Relaxed surfaces of Ni3Co4 (R-3m)

Miller indices refer to the conventional cell with roughly a = 2.5 Å, c = 42.1 Å. A slab's termination, or an adsorbate's site, needn't be the most stable one. Unless it was free, the lattice is the bulk crystal's, which may come from another functional.

A (0001) slab (4 Co and 3 Ni atoms, net moment 9.3 μB), relaxed in r2SCAN+rVV10 with the first 3 atoms held:
7
Lattice="2.4494 0 0 -1.2247 2.1213 0 0 0 26.135" pbc="T T F"
Ni 1.225 0.707 11.033
Co 0 0 13.054
Ni 0 1.414 15.079
Co 0 0 7.047
Co 0 1.414 8.988
Co 1.225 0.707 17.113
Ni 0 0 19.099

A (0001) slab (4 Co and 3 Ni atoms, net moment 9.4 μB), relaxed in r2SCAN+rVV10 with the first 3 atoms held:
7
Lattice="2.4494 0 0 -1.2247 2.1213 0 0 0 26.1461" pbc="T T F"
Ni 1.225 0.707 11.056
Co 0 0 13.092
Co 0 1.414 15.079
Ni 0 0 7.043
Co 0 1.414 9.029
Ni 1.225 0.707 17.122
Co 0 0 19.111

A (10-17) slab (24 Co and 18 Ni atoms, net moment 57.3 μB), relaxed in r2SCAN+rVV10:
42
Lattice="2.4494 0 0 -1.2247 14.9918 0 0 0 24.043" pbc="T T F"
Ni 1.225 3.583 7.046
Co 0 5.716 7.044
Co 1.225 7.881 7.04
Ni 0 10.017 7.04
Ni 0 14.287 7.048
Co 0 1.433 7.075
Co 1.225 12.146 7.07
Ni 0 0.003 9.024
Co 1.225 2.156 9.017
Ni 0 4.288 9.015
Co 1.225 6.444 8.976
Co 0 8.548 8.999
Ni 1.225 10.706 9.021
Co 0 12.854 9.012
Ni 1.225 0.694 11.022
Co 0 2.839 11.021
Ni 1.225 4.982 11.011
Co 0 7.135 11.014
Co 1.225 9.248 11.034
Ni 0 11.401 11.024
Co 1.225 13.539 11.023
Ni 0 1.407 13.022
Co 1.225 3.554 13.02
Ni 0 5.692 13.02
Co 1.225 7.845 13.009
Co 0 9.958 13.029
Ni 1.225 12.111 13.032
Co 0 14.254 13.022
Ni 1.225 2.098 15.019
Co 0 4.239 15.032
Ni 1.225 6.387 15.022
Co 0 8.545 15.045
Ni 0 12.805 15.028
Co 1.225 14.937 15.026
Co 1.225 10.649 15.067
Co 1.225 0.668 16.968
Ni 0 2.805 16.995
Co 1.225 4.947 16.973
Ni 0 7.076 17.003
Co 1.225 9.212 17.003
Co 0 11.377 16.999
Ni 1.225 13.51 16.997

A (10-14) slab (40 Co and 30 Ni atoms, net moment 95.9 μB), relaxed in r2SCAN+rVV10:
70
Lattice="2.4494 0 0 0 28.8622 0 0 0 24.4206" pbc="T T F"
Ni 0 0.061 7.104
Co 1.225 2.118 7.413
Co 1.225 16.617 7.43
Ni 0 4.245 7.659
Ni 0 18.706 7.665
Co 1.225 6.349 7.945
Co 1.225 20.794 7.96
Co 0 8.489 8.231
Co 0 22.932 8.232
Ni 1.225 10.6 8.517
Ni 1.225 25.042 8.499
Co 0 27.151 8.742
Co 0 12.708 8.828
Ni 1.225 14.825 9.023
Ni 1.225 0.414 9.13
Co 0 2.554 9.425
Co 0 16.956 9.409
Ni 1.225 4.659 9.703
Ni 1.225 19.087 9.719
Co 0 6.797 9.958
Co 0 21.23 9.968
Co 1.225 8.878 10.262
Co 1.225 23.311 10.258
Ni 0 11.01 10.571
Ni 0 25.444 10.562
Co 1.225 13.137 10.835
Co 1.225 27.556 10.845
Ni 0 15.254 11.133
Ni 0 0.838 11.198
Co 1.225 2.956 11.502
Co 1.225 17.391 11.506
Ni 0 5.078 11.775
Ni 0 19.512 11.783
Co 1.225 7.208 12.057
Co 1.225 21.64 12.072
Co 0 23.732 12.349
Co 0 9.302 12.364
Ni 1.225 11.432 12.646
Ni 1.225 25.86 12.638
Co 0 13.554 12.918
Co 0 27.981 12.915
Ni 1.225 15.672 13.223
Ni 1.225 1.256 13.288
Co 0 3.373 13.586
Co 0 17.816 13.576
Ni 1.225 5.5 13.85
Ni 1.225 19.928 13.858
Co 0 7.631 14.158
Co 0 22.061 14.162
Co 1.225 9.713 14.462
Co 1.225 24.142 14.453
Ni 0 11.851 14.718
Ni 0 26.285 14.701
Co 1.225 13.956 14.996
Co 1.225 28.416 15.012
Ni 0 16.096 15.291
Ni 0 1.684 15.398
Co 1.225 3.802 15.593
Co 1.225 18.221 15.678
Ni 0 5.91 15.903
Ni 0 20.33 15.922
Co 1.225 8.02 16.19
Co 1.225 22.44 16.189
Co 0 10.161 16.476
Co 0 24.578 16.46
Ni 1.225 12.264 16.761
Ni 1.225 26.666 16.756
Co 0 14.392 17.008
Co 0 28.755 16.99
Ni 1.225 16.449 17.316

A (1 0 -1 10) slab (24 Co and 18 Ni atoms, net moment 57.6 μB), relaxed in r2SCAN+rVV10 with the first 16 atoms held:
42
Lattice="2.4494 0 0 0 15.8194 0 0 0 25.1278" pbc="T T F"
Ni 1.225 4.931 10.528
Co 0 2.793 10.805
Co 1.225 0.7 11.061
Ni 0 14.382 11.338
Co 1.225 12.258 11.609
Ni 0 10.13 11.882
Co 1.225 8.003 12.154
Ni 0 5.879 12.425
Co 1.225 3.742 12.703
Co 0 1.648 12.958
Ni 1.225 15.33 13.236
Co 0 13.206 13.507
Ni 1.225 11.079 13.779
Co 0 8.951 14.052
Ni 1.225 6.827 14.323
Co 0 4.69 14.6
Co 0 0.871 7.124
Co 1.225 14.543 7.336
Ni 0 12.45 7.576
Co 1.225 10.339 7.881
Ni 0 8.228 8.118
Co 1.225 6.117 8.418
Ni 0 4.012 8.636
Co 1.225 1.928 8.869
Co 0 15.583 9.138
Ni 1.225 13.433 9.443
Co 0 11.317 9.711
Ni 1.225 9.184 9.99
Co 0 7.062 10.246
Co 1.225 2.6 14.873
Ni 0 0.454 15.132
Co 1.225 14.141 15.416
Ni 0 12.017 15.67
Co 1.225 9.858 15.937
Ni 0 7.712 16.254
Co 1.225 5.607 16.475
Co 0 3.498 16.732
Ni 1.225 1.39 17.008
Co 0 15.1 17.247
Ni 1.225 12.987 17.541
Co 0 10.862 17.767
Ni 1.225 8.785 18.023
